Relaxed structures from a DFT study of a C dangling bond (backed by three Si, a C adatom on the hollow site) near the interface of SiO2 on the polar faces of 4H-SiC (model 3)

They can include metastable forms and reference structures, such as a clean host or a free molecule. Learned potentials proposed many of the starting structures, and made any amorphous part.

A periodic cell (C182H15O124Si238, net moment 1 μB), relaxed in HSE06:
559
Lattice="10.6704 11.089 0 -11.524 11.089 0 -0.2774 0.1456 26.3739" pbc="T T T"
C 4.112 4.493 0.615
C 3.27 7.483 0.594
C 3.689 15.586 0.61
C 2.842 18.577 0.594
C -0.972 3.013 0.741
C -5.593 9.649 0.688
C 5.504 9.644 0.689
C -3.495 11.88 0.68
C 7.601 11.877 0.683
C -6.5 12.616 0.712
C 4.598 12.615 0.709
C -1.399 14.103 0.74
C -4.397 14.854 0.688
C 6.704 14.855 0.684
C 0.033 0.055 0.758
C 1.952 2.183 0.759
C 1.148 5.221 0.756
C -1.806 5.969 0.802
C -4.79 6.712 0.769
C 6.306 6.709 0.772
C 0.33 8.173 0.801
C -2.589 8.98 0.823
C 8.508 8.98 0.822
C -8.691 10.414 0.841
C 2.408 10.412 0.839
C -0.393 11.144 0.756
C 1.526 13.273 0.756
C 0.723 16.311 0.754
C -2.233 17.058 0.799
C -0.097 19.262 0.801
Si -7.816 13.84 1.248
Si 3.282 13.842 1.243
Si 0.722 3.498 1.349
Si -2.253 4.244 1.33
Si 2.86 5.74 1.274
Si -6.091 7.943 1.307
Si 5.006 7.94 1.31
Si -6.915 10.886 1.292
Si 4.183 10.885 1.289
Si -1.756 12.355 1.284
Si 9.34 12.354 1.285
Si -4.792 13.117 1.319
Si 6.306 13.118 1.317
Si 0.295 14.588 1.347
Si -2.681 15.333 1.329
Si -5.684 16.07 1.312
Si 5.416 16.072 1.309
Si 2.434 16.831 1.271
Si -0.11 6.457 1.377
Si -3.073 7.206 1.357
Si 2.026 8.659 1.379
Si -0.872 9.447 1.415
Si -3.925 10.184 1.373
Si 7.171 10.182 1.375
Si -0.537 17.546 1.376
Si -3.501 18.294 1.356
Si 1.598 19.75 1.381
Si -1.299 20.535 1.416
Si -9.904 11.634 1.631
Si 1.195 11.634 1.629
C 0.743 3.499 3.238
C -2.247 4.237 3.222
C 2.881 5.731 3.184
C -3.085 7.217 3.238
C -6.092 7.942 3.203
C 5.004 7.941 3.205
C -3.934 10.163 3.244
C 7.162 10.162 3.245
C -6.933 10.888 3.204
C 4.165 10.888 3.203
C -1.798 12.365 3.206
C 9.299 12.365 3.207
C -4.8 13.111 3.206
C 6.297 13.111 3.204
C -7.806 13.85 3.173
C 3.291 13.851 3.169
C 0.316 14.588 3.237
C -2.674 15.326 3.221
C -5.671 16.069 3.201
C 5.428 16.07 3.198
C 2.454 16.821 3.182
C -3.512 18.305 3.238
C -0.102 6.46 3.258
C 2.037 8.666 3.265
C -0.923 9.427 3.29
C -0.529 17.549 3.258
C 1.609 19.756 3.266
C -1.351 20.515 3.29
C -9.914 11.632 3.42
C 1.184 11.633 3.418
Si 2.454 4.002 3.833
Si -3.526 5.475 3.84
Si 4.579 6.216 3.836
Si 5.87 11.387 3.849
Si -3.088 13.599 3.84
Si 8.008 13.599 3.84
Si -6.092 14.345 3.823
Si 5.005 14.345 3.821
Si 2.028 15.092 3.831
Si -3.953 16.564 3.841
Si 4.153 17.305 3.833
Si 0.307 1.794 3.911
Si -0.537 4.737 3.864
Si 1.607 6.945 3.874
Si -1.375 7.697 3.883
Si -4.379 8.433 3.851
Si 6.718 8.432 3.852
Si -7.358 9.169 3.865
Si 3.739 9.169 3.864
Si 0.765 9.886 3.948
Si -2.221 10.653 3.876
Si 8.876 10.653 3.876
Si -5.227 11.387 3.851
Si -8.183 12.137 3.891
Si 2.914 12.138 3.888
Si -0.119 12.883 3.91
Si -0.963 15.826 3.864
Si 1.18 18.033 3.874
Si -1.802 18.786 3.883
Si 0.337 20.975 3.949
C 2.46 4.001 5.734
C -3.523 5.476 5.734
C 4.584 6.217 5.731
C -4.379 8.428 5.743
C 6.718 8.428 5.744
C -5.226 11.383 5.742
C 5.871 11.383 5.741
C -3.09 13.601 5.737
C 8.007 13.601 5.736
C -6.084 14.345 5.721
C 5.013 14.345 5.719
C 2.033 15.09 5.733
C -3.949 16.564 5.735
C 4.157 17.306 5.729
C 0.318 1.788 5.788
C -0.528 4.74 5.756
C 1.609 6.952 5.765
C -1.38 7.696 5.771
C -7.36 9.174 5.758
C 3.737 9.174 5.758
C 0.759 9.901 5.82
C -2.231 10.648 5.766
C 8.866 10.648 5.766
C -8.197 12.135 5.774
C 2.901 12.135 5.772
C -0.109 12.877 5.788
C -0.955 15.829 5.756
C 1.182 18.04 5.764
C -1.807 18.784 5.772
C 0.332 20.99 5.821
Si -4.802 13.111 6.349
Si 6.294 13.111 6.348
Si -5.661 16.072 6.349
Si 5.436 16.073 6.347
Si 0.756 3.515 6.385
Si -2.236 4.243 6.356
Si 2.885 5.721 6.375
Si -0.097 6.465 6.388
Si -3.092 7.2 6.366
Si -6.085 7.936 6.37
Si 5.012 7.936 6.371
Si 2.039 8.669 6.41
Si -0.956 9.415 6.412
Si -3.943 10.148 6.37
Si 7.154 10.148 6.369
Si -6.927 10.894 6.383
Si 4.17 10.894 6.382
Si -9.915 11.642 6.405
Si 1.183 11.642 6.404
Si -1.813 12.374 6.384
Si 9.284 12.373 6.383
Si -7.784 13.863 6.369
Si 3.313 13.863 6.368
Si 0.329 14.603 6.385
Si -2.663 15.332 6.356
Si 2.459 16.81 6.374
Si -0.524 17.554 6.388
Si -3.518 18.289 6.367
Si 1.612 19.758 6.41
Si -1.383 20.504 6.412
C -2.226 4.248 8.235
C -3.084 7.203 8.248
C -4.804 13.107 8.231
C 6.293 13.107 8.229
C -7.791 13.861 8.25
C 3.306 13.861 8.248
C -2.653 15.337 8.237
C -5.662 16.073 8.234
C 5.434 16.074 8.232
C -3.511 18.291 8.25
C 0.761 3.514 8.272
C 2.882 5.724 8.264
C -0.09 6.475 8.277
C -6.089 7.933 8.257
C 5.009 7.933 8.258
C 2.035 8.674 8.297
C -0.953 9.419 8.301
C -3.941 10.139 8.256
C 7.156 10.14 8.255
C -6.935 10.891 8.263
C 4.162 10.891 8.262
C -9.92 11.643 8.296
C 1.178 11.643 8.296
C -1.808 12.369 8.258
C 9.289 12.369 8.256
C 0.334 14.603 8.273
C 2.455 16.813 8.263
C -0.517 17.564 8.277
C 1.608 19.763 8.297
C -1.38 20.508 8.301
Si -3.942 3.753 8.829
Si -4.368 14.841 8.832
Si 2.039 2.282 8.915
Si -0.951 3.003 8.87
Si 4.152 4.489 8.885
Si 1.18 5.239 8.91
Si -1.798 5.979 8.876
Si -4.789 6.712 8.863
Si 6.307 6.711 8.864
Si 3.306 7.438 8.92
Si 0.329 8.196 8.943
Si -2.654 8.914 8.917
Si -5.653 9.656 8.881
Si 5.444 9.657 8.881
Si -8.64 10.401 8.914
Si 2.458 10.402 8.915
Si -0.534 11.146 8.927
Si 10.562 11.146 8.928
Si -3.516 11.87 8.859
Si 7.581 11.87 8.857
Si -6.521 12.625 8.869
Si 4.576 12.625 8.867
Si 1.614 13.372 8.916
Si -1.378 14.092 8.872
Si 3.725 15.578 8.884
Si 0.754 16.328 8.91
Si -2.225 17.068 8.878
Si 2.879 18.527 8.92
Si -0.098 19.285 8.943
Si -3.081 20.004 8.916
C -0.95 2.992 10.746
C -3.936 3.755 10.69
C -4.78 6.715 10.738
C -3.522 11.858 10.729
C 7.575 11.858 10.726
C 4.565 12.624 10.749
C -1.376 14.082 10.749
C -4.363 14.843 10.694
C -5.207 17.804 10.74
C -0.116 0.066 10.835
C 4.144 4.489 10.777
C 1.175 5.243 10.807
C -1.779 5.984 10.759
C 3.298 7.433 10.828
C -2.642 8.904 10.828
C -5.655 9.649 10.764
C 5.442 9.65 10.764
C -8.643 10.406 10.807
C 2.455 10.406 10.807
C -0.54 11.154 10.835
C -6.531 12.624 10.751
C -9.481 13.378 10.821
C 1.618 13.379 10.822
C 3.716 15.579 10.775
C 0.749 16.332 10.807
C -2.206 17.072 10.761
C 2.871 18.522 10.827
C -3.069 19.995 10.826
C 0.337 8.211 10.861
C -0.091 19.3 10.861
Si -2.217 4.248 11.299
Si -5.224 4.986 11.294
Si -4.803 13.111 11.276
Si 6.294 13.111 11.271
Si -2.645 15.336 11.304
Si -5.65 16.074 11.298
Si 0.737 3.518 11.403
Si -3.074 7.158 11.428
Si -6.075 7.918 11.382
Si 5.022 7.919 11.382
Si -3.944 10.137 11.379
Si 7.153 10.139 11.378
Si -6.927 10.891 11.385
Si 4.171 10.892 11.385
Si -9.92 11.65 11.431
Si 1.18 11.65 11.432
Si -1.856 12.381 11.416
Si 9.238 12.383 11.419
Si 0.311 14.607 11.405
Si -3.501 18.251 11.424
Si 2.87 5.704 11.47
Si -0.087 6.48 11.457
Si -9.048 8.698 11.488
Si 2.05 8.698 11.488
Si -0.948 9.438 11.509
Si -7.767 13.868 11.459
Si 3.334 13.869 11.463
Si 2.444 16.792 11.47
Si -0.513 17.569 11.458
Si -1.375 20.529 11.508
C -2.189 4.26 13.119
C -5.242 4.992 13.107
C -4.81 13.084 13.086
C 6.288 13.09 13.079
C -2.612 15.351 13.128
C -5.672 16.084 13.114
C 0.706 3.525 13.281
C -6.069 7.884 13.254
C 5.028 7.887 13.253
C -3.956 10.11 13.251
C 7.141 10.115 13.25
C -6.908 10.886 13.267
C 4.192 10.889 13.268
C -9.92 11.684 13.312
C 1.181 11.685 13.313
C -1.909 12.391 13.339
C 9.182 12.397 13.343
C 0.283 14.615 13.283
C -3.494 18.207 13.346
C 2.862 5.682 13.427
C -0.062 6.494 13.375
C -3.069 7.109 13.351
C -9.015 8.728 13.423
C 2.083 8.729 13.423
C -7.737 13.874 13.435
C 3.37 13.877 13.441
C 2.437 16.771 13.429
C -0.487 17.585 13.375
C -0.942 9.465 13.468
C -1.368 20.557 13.467
Si 0.237 1.803 13.829
Si -2.817 2.661 13.842
Si -4.356 8.353 13.829
Si 6.74 8.359 13.827
Si -5.201 11.419 13.764
Si 5.9 11.428 13.762
Si -0.186 12.892 13.829
Si -3.228 13.735 13.834
Si -0.585 4.768 13.879
Si -3.562 5.268 13.863
Si 4.628 6.147 13.854
Si -8.167 12.116 13.907
Si 2.935 12.119 13.91
Si -5.897 14.389 13.863
Si 5.223 14.396 13.872
Si -1.005 15.859 13.884
Si -3.983 16.381 13.854
Si 4.206 17.231 13.851
Si 2.384 3.92 14.028
Si 1.649 7.004 14.03
Si -1.384 7.688 14.002
Si -7.239 9.164 13.954
Si 3.858 9.167 13.954
Si -2.32 10.663 13.986
Si 8.778 10.668 13.985
Si 1.962 15.008 14.031
Si 1.224 18.093 14.03
Si -1.808 18.781 14.002
Si -10.29 10.001 14.059
Si 0.807 10.001 14.059
C -4.365 14.827 15.011
C -3.935 3.735 15.084
O 0.088 1.876 15.44
O -5.076 11.639 15.376
O 6.032 11.652 15.376
O -0.341 12.966 15.439
O -0.889 4.843 15.509
O -6.24 5.938 15.46
O 4.849 5.945 15.461
H -1.404 7.66 15.484
O -4.385 8.251 15.452
O 6.713 8.252 15.45
O -8.105 11.939 15.528
O 2.993 11.936 15.531
O -1.308 15.938 15.512
H -1.832 18.75 15.483
O -6.86 9.142 15.582
O 4.238 9.143 15.583
O -2.639 10.683 15.617
O 8.461 10.68 15.618
O 2.046 3.641 15.658
O 1.771 7.204 15.667
O -10.084 10.255 15.702
O 1.012 10.255 15.703
O 1.62 14.729 15.66
O 1.339 18.293 15.667
H -3.932 3.729 16.168
Si -3.985 11.103 16.439
Si 7.115 11.1 16.439
Si 1.01 2.656 16.504
Si -5.537 8.742 16.476
Si 5.56 8.738 16.475
Si 0.58 13.747 16.505
Si -9.128 11.267 16.584
Si 1.966 11.267 16.584
Si -0.58 4.894 17.093
Si 4.72 6.041 17.057
Si -1.011 15.983 17.099
Si 4.288 17.135 17.056
Si 1.87 6.764 17.222
Si 1.438 17.853 17.222
O -4.788 9.945 17.261
O 6.306 9.946 17.258
O -9.824 12.546 17.32
O 1.271 12.547 17.32
O 0.002 3.438 17.496
O 0.598 5.875 17.492
O 3.185 5.886 17.478
O -5.873 7.528 17.487
O 5.228 7.526 17.487
O -3.611 12.285 17.451
O 7.492 12.277 17.459
O -0.428 14.527 17.498
O 0.171 16.962 17.499
O 2.754 16.975 17.474
O -8.379 10.546 17.804
O 2.712 10.546 17.808
O -6.012 15.939 17.777
O 5.079 15.945 17.782
O -1.763 5.504 18.021
O -2.188 16.596 18.03
O 1.83 7.854 18.415
O 1.405 18.946 18.413
Si 7.183 12.749 18.95
Si -3.91 12.751 18.944
O -4.468 14.262 19.009
O 6.613 14.258 18.983
Si -5.778 15.188 19.184
Si 5.306 15.186 19.187
Si -1.466 6.279 19.442
O -0.577 7.651 19.428
Si -8.505 10.541 19.418
Si 2.582 10.541 19.421
Si -1.892 17.376 19.446
O -1 18.747 19.428
O -7.036 14.267 19.622
O 4.049 14.263 19.619
Si 0.921 8.222 19.717
O -4.986 11.77 19.672
O 6.111 11.769 19.679
Si 0.498 19.315 19.716
O -9.924 9.836 19.833
O 1.164 9.832 19.834
O -2.515 12.664 19.763
O 8.574 12.69 19.777
O -7.254 9.623 19.908
O 3.835 9.63 19.914
O -2.915 6.696 19.998
O -3.341 17.804 19.995
O -8.445 12.036 20.054
O 2.637 12.037 20.057
O -5.094 5.214 20.318
O -5.517 16.315 20.311
O -0.686 5.183 20.361
O -1.119 16.286 20.377
O -5.218 7.862 20.514
O 5.876 7.874 20.503
Si -4.315 6.55 20.777
Si -7.661 13.276 20.751
Si 3.424 13.276 20.752
Si -4.743 17.653 20.769
Si -6.312 8.94 21.031
Si 4.78 8.942 21.031
O 1.372 7.629 21.167
O 0.948 18.723 21.166
Si -5.233 11.693 21.281
Si 5.857 11.694 21.288
Si -2.453 12.75 21.368
Si 8.63 12.776 21.383
O -5.5 10.163 21.733
O 5.589 10.165 21.739
O -6.484 12.633 21.66
O 4.603 12.633 21.659
O -8.582 14.148 21.746
O 2.509 14.154 21.745
O -1.666 3.181 21.815
Si -0.733 4.491 21.817
O -2.059 14.238 21.797
Si -1.162 15.569 21.821
O -7.278 8.149 22.045
O 3.818 8.14 22.041
O -1.401 11.708 22.002
O 9.692 11.744 22.014
O -3.909 12.325 21.962
O 7.177 12.334 21.971
O 2.801 5.705 22.094
O 2.38 16.802 22.098
Si 2.479 7.282 22.297
O -4.405 17.476 22.346
Si 2.054 18.379 22.298
O 0.708 4.141 22.423
O -3.975 6.362 22.352
O 0.284 15.246 22.433
Si 2.307 4.257 22.616
Si 1.883 15.355 22.619
O -1.445 5.544 22.793
O -1.902 16.584 22.813
O -2.324 9.609 23.28
O 8.752 9.643 23.28
Si -2.842 5.977 23.427
Si -3.283 17.082 23.428
Si -1.592 11.043 23.453
Si 9.499 11.068 23.46
O 2.034 7.595 23.861
O 1.603 18.697 23.86
O -11.227 11.047 24.129
O -0.125 11.042 24.126
O 2.702 4.189 24.202
O 2.289 15.282 24.201
O -2.455 7.256 24.313
O -2.843 18.367 24.282
Si -3.03 8.73 24.438
Si -3.451 19.825 24.434
O -3.328 4.888 24.488
O -4.636 8.645 24.537
O 6.469 8.616 24.548
O -2.508 11.891 24.467
O 8.592 11.923 24.477
O -3.82 16.044 24.513
O -6.268 15.174 24.634
O 4.852 15.229 24.621
O -7.129 9.113 24.701
O 3.977 9.094 24.699
O -5.155 11.125 24.69
O 5.962 11.093 24.685
O -4.343 13.536 24.676
O 6.69 13.508 24.682
O 4.081 6.388 24.773
O 3.648 17.497 24.773
Si 3.906 4.807 25.118
Si -7.925 7.736 25.058
Si 3.178 7.719 25.057
Si 3.488 15.914 25.115
Si -5.711 9.687 25.208
Si 5.394 9.664 25.211
Si -3.933 12.086 25.201
Si 7.158 12.078 25.206
Si -4.779 14.967 25.211
Si 6.327 14.963 25.204
Si -10.704 11.489 25.581
Si 0.394 11.488 25.578
O 1.363 1.969 25.734
O 0.935 13.057 25.731
O -2.54 9.404 25.814
O 8.556 9.41 25.813
O -9.358 10.556 25.808
O 1.741 10.557 25.806
H -1.214 3.182 26.018
H 0.817 5.359 26.032
H -5.048 6.86 26.049
H -6.771 12.744 25.988
H 4.328 12.743 25.985
H -1.642 14.272 26.017
H 0.39 16.448 26.031
H -2.053 6.134 26.087
H 6.049 6.855 26.052
H 0.05 8.33 26.078
H -2.48 17.223 26.084
H -0.376 19.42 26.079
